Relaxed structures: P4/nmm BiOCl(001) on I4/mmm PbF4(001)

5 cells of BiOCl(001) on 4 of PbF4(001), with [2-10] along [100]; the film is strained by −1.7% and −1.7% in the plane and +2.6% along its normal. The learned potential PET-MAD placed the film on the substrate, for up to three pairs of terminations. DFT then relaxed up to 6 Å on each side of the interface, with the rest of the substrate held and the rest of the film rigid, and the same atoms of each slab alone.

The interface (30 Bi, 30 Cl, 80 F, 30 O and 20 Pb atoms), relaxed in r2SCAN+rVV10:
190
Lattice="8.5613 0 0 0 8.5613 0 0 0 56" pbc="T T F"
F 4.27 0.003 7.196
F 8.551 0.003 7.196
F 4.27 4.284 7.196
F 8.551 4.284 7.196
F 4.274 2.141 9.111
F 8.554 2.141 9.111
F 2.136 4.276 9.111
F 6.417 4.276 9.111
F 4.274 6.421 9.111
F 8.554 6.421 9.111
F 2.136 8.557 9.111
F 6.417 8.557 9.111
Pb 4.277 0.001 9.152
Pb 8.557 0.001 9.152
Pb 4.277 4.282 9.152
Pb 8.557 4.282 9.152
F 0.001 0.005 11.122
F 4.282 0.005 11.122
F 0.001 4.285 11.122
F 4.282 4.285 11.122
F 2.142 2.143 11.174
F 6.422 2.143 11.174
F 2.142 6.423 11.174
F 6.422 6.423 11.174
F 2.14 0 13.147
F 6.421 0 13.147
F 0 2.14 13.147
Pb 2.14 2.14 13.147
F 4.281 2.14 13.147
Pb 6.421 2.14 13.147
F 2.14 4.281 13.147
F 6.421 4.281 13.147
F 0 6.421 13.147
Pb 2.14 6.421 13.147
F 4.281 6.421 13.147
Pb 6.421 6.421 13.147
F 0 0 15.011
F 4.281 0 15.011
F 0 4.281 15.011
F 4.281 4.281 15.011
F 2.14 2.14 15.128
F 6.421 2.14 15.128
F 2.14 6.421 15.128
F 6.421 6.421 15.128
Pb 0 0 16.992
F 2.14 0 16.992
Pb 4.281 0 16.992
F 6.421 0 16.992
F 0 2.14 16.992
F 4.281 2.14 16.992
Pb 0 4.281 16.992
F 2.14 4.281 16.992
Pb 4.281 4.281 16.992
F 6.421 4.281 16.992
F 0 6.421 16.992
F 4.281 6.421 16.992
F 2.14 2.14 18.856
F 6.421 2.14 18.856
F 2.14 6.421 18.856
F 6.421 6.421 18.856
F 0 0 18.973
F 4.281 0 18.973
F 0 4.281 18.973
F 4.281 4.281 18.973
F 2.14 0 20.837
F 6.421 0 20.837
F 0 2.14 20.837
Pb 2.14 2.14 20.837
F 4.281 2.14 20.837
Pb 6.421 2.14 20.837
F 2.14 4.281 20.837
F 6.421 4.281 20.837
F 0 6.421 20.837
Pb 2.14 6.421 20.837
F 4.281 6.421 20.837
Pb 6.421 6.421 20.837
F 0.189 0.055 22.681
F 4.075 4.236 22.681
F 8.506 4.482 22.677
F 4.33 8.367 22.68
F 2.144 2.141 22.828
F 6.422 2.14 22.804
F 2.141 6.42 22.815
F 6.421 6.418 22.827
F 6.641 0.032 24.581
Pb 0.217 0.23 24.647
F 4.305 1.922 24.571
F 8.525 2.371 24.579
Pb 4.051 4.06 24.645
F 6.191 4.254 24.573
Pb 8.33 4.51 24.642
Pb 4.501 8.345 24.645
F 1.92 4.349 24.845
F 4.217 6.212 24.846
F 0.059 6.64 24.844
F 2.35 8.505 24.846
F 0.279 0.613 26.577
F 3.986 3.674 26.576
F 7.942 4.579 26.571
F 4.888 8.284 26.575
Cl 6.413 2.146 28.405
Cl 2.913 0.474 28.477
Cl 1.349 3.821 28.476
Cl 4.737 5.646 28.48
Cl 8.086 7.211 28.479
Bi 0.418 1.291 29.81
Bi 3.844 3.006 29.81
Bi 7.27 4.715 29.809
Bi 2.131 6.429 29.846
Bi 5.554 8.141 29.81
O 7.26 0.432 31.099
O 4.694 1.299 31.097
O 2.131 2.148 31.095
O 8.126 2.994 31.099
O 5.564 3.865 31.098
O 2.994 4.719 31.104
O 0.42 5.567 31.104
O 6.412 6.427 31.096
O 3.841 7.291 31.104
O 1.265 8.138 31.104
Bi 2.987 0.441 32.368
Bi 6.41 2.147 32.362
Bi 1.273 3.854 32.367
Bi 4.705 5.571 32.369
Bi 8.116 7.286 32.37
Cl 0.418 1.292 33.739
Cl 3.842 3.004 33.739
Cl 7.267 4.716 33.739
Cl 2.13 6.429 33.739
Cl 5.554 8.141 33.739
Cl 2.986 0.438 35.988
Cl 6.411 2.15 35.988
Cl 1.274 3.862 35.988
Cl 4.699 5.574 35.988
Cl 8.123 7.287 35.988
Bi 0.415 1.294 37.351
Bi 3.839 3.006 37.351
Bi 7.264 4.719 37.351
Bi 2.127 6.431 37.351
Bi 5.551 8.143 37.351
O 7.263 0.437 38.633
O 4.695 1.294 38.635
O 2.127 2.149 38.633
O 8.12 3.006 38.635
O 5.551 3.861 38.633
O 2.983 4.718 38.635
O 0.414 5.573 38.633
O 6.408 6.431 38.635
O 3.839 7.286 38.633
O 1.271 8.143 38.635
Bi 2.986 0.438 39.915
Bi 6.411 2.151 39.915
Bi 1.274 3.863 39.915
Bi 4.698 5.575 39.915
Bi 8.123 7.287 39.915
Cl 0.418 1.292 41.28
Cl 3.842 3.004 41.28
Cl 7.267 4.716 41.28
Cl 2.13 6.429 41.28
Cl 5.554 8.141 41.28
Cl 2.986 0.438 43.529
Cl 6.411 2.15 43.529
Cl 1.274 3.862 43.529
Cl 4.699 5.574 43.529
Cl 8.123 7.287 43.529
Bi 0.412 1.297 44.901
Bi 3.837 3.009 44.901
Bi 7.261 4.722 44.901
Bi 2.124 6.434 44.901
Bi 5.549 8.146 44.901
O 7.261 0.439 46.173
O 4.693 1.294 46.175
O 2.124 2.152 46.173
O 8.118 3.006 46.175
O 5.549 3.864 46.173
O 2.981 4.719 46.175
O 0.412 5.576 46.173
O 6.406 6.431 46.175
O 3.836 7.288 46.173
O 1.269 8.143 46.175
Bi 2.979 0.439 47.451
Bi 6.403 2.152 47.451
Bi 1.267 3.864 47.451
Bi 4.691 5.576 47.451
Bi 8.116 7.288 47.451
Cl 0.409 1.296 48.859
Cl 3.833 3.009 48.859
Cl 7.258 4.721 48.859
Cl 2.121 6.433 48.859
Cl 5.546 8.146 48.859

The strained slab of P4/nmm BiOCl(001) alone (30 Bi, 30 Cl and 30 O atoms), relaxed in r2SCAN+rVV10:
90
Lattice="8.5613 0 0 0 8.5613 0 0 0 33.6" pbc="T T F"
Cl 2.984 0.433 6.578
Cl 6.407 2.146 6.575
Cl 1.273 3.859 6.579
Cl 4.697 5.572 6.578
Cl 8.12 7.281 6.578
Bi 0.414 1.291 7.984
Bi 3.837 3.003 7.985
Bi 7.263 4.715 7.985
Bi 2.126 6.428 7.985
Bi 5.551 8.14 7.985
O 7.264 0.435 9.261
O 4.695 1.291 9.262
O 2.125 2.148 9.263
O 8.12 3.004 9.261
O 5.55 3.86 9.261
O 2.982 4.716 9.263
O 0.414 5.572 9.262
O 6.407 6.428 9.264
O 3.839 7.285 9.262
O 1.27 8.141 9.263
Bi 2.982 0.438 10.536
Bi 6.406 2.15 10.535
Bi 1.269 3.862 10.536
Bi 4.694 5.574 10.536
Bi 8.118 7.287 10.536
Cl 0.418 1.289 11.905
Cl 3.843 3.002 11.905
Cl 7.267 4.714 11.905
Cl 2.131 6.426 11.905
Cl 5.555 8.138 11.905
Cl 2.987 0.435 14.154
Cl 6.412 2.147 14.154
Cl 1.275 3.86 14.154
Cl 4.699 5.572 14.154
Cl 8.124 7.284 14.154
Bi 0.415 1.291 15.517
Bi 3.84 3.004 15.517
Bi 7.264 4.716 15.517
Bi 2.127 6.428 15.517
Bi 5.552 8.14 15.517
O 7.264 0.434 16.799
O 4.696 1.291 16.801
O 2.127 2.146 16.799
O 8.121 3.003 16.801
O 5.552 3.858 16.799
O 2.984 4.716 16.801
O 0.415 5.571 16.799
O 6.408 6.428 16.801
O 3.84 7.283 16.799
O 1.271 8.14 16.801
Bi 2.987 0.436 18.081
Bi 6.411 2.148 18.081
Bi 1.274 3.86 18.081
Bi 4.699 5.572 18.081
Bi 8.123 7.285 18.081
Cl 0.418 1.289 19.446
Cl 3.843 3.002 19.446
Cl 7.267 4.714 19.446
Cl 2.131 6.426 19.446
Cl 5.555 8.138 19.446
Cl 2.987 0.435 21.695
Cl 6.412 2.147 21.695
Cl 1.275 3.86 21.695
Cl 4.699 5.572 21.695
Cl 8.124 7.284 21.695
Bi 0.413 1.294 23.067
Bi 3.837 3.007 23.067
Bi 7.262 4.719 23.067
Bi 2.125 6.431 23.067
Bi 5.55 8.144 23.067
O 7.262 0.437 24.339
O 4.694 1.291 24.341
O 2.125 2.149 24.339
O 8.119 3.004 24.341
O 5.549 3.861 24.339
O 2.982 4.716 24.341
O 0.413 5.573 24.339
O 6.406 6.428 24.341
O 3.837 7.286 24.339
O 1.27 8.14 24.341
Bi 2.98 0.437 25.617
Bi 6.404 2.149 25.617
Bi 1.267 3.861 25.617
Bi 4.692 5.573 25.617
Bi 8.116 7.286 25.617
Cl 0.409 1.294 27.025
Cl 3.834 3.006 27.025
Cl 7.259 4.718 27.025
Cl 2.122 6.431 27.025
Cl 5.546 8.143 27.025
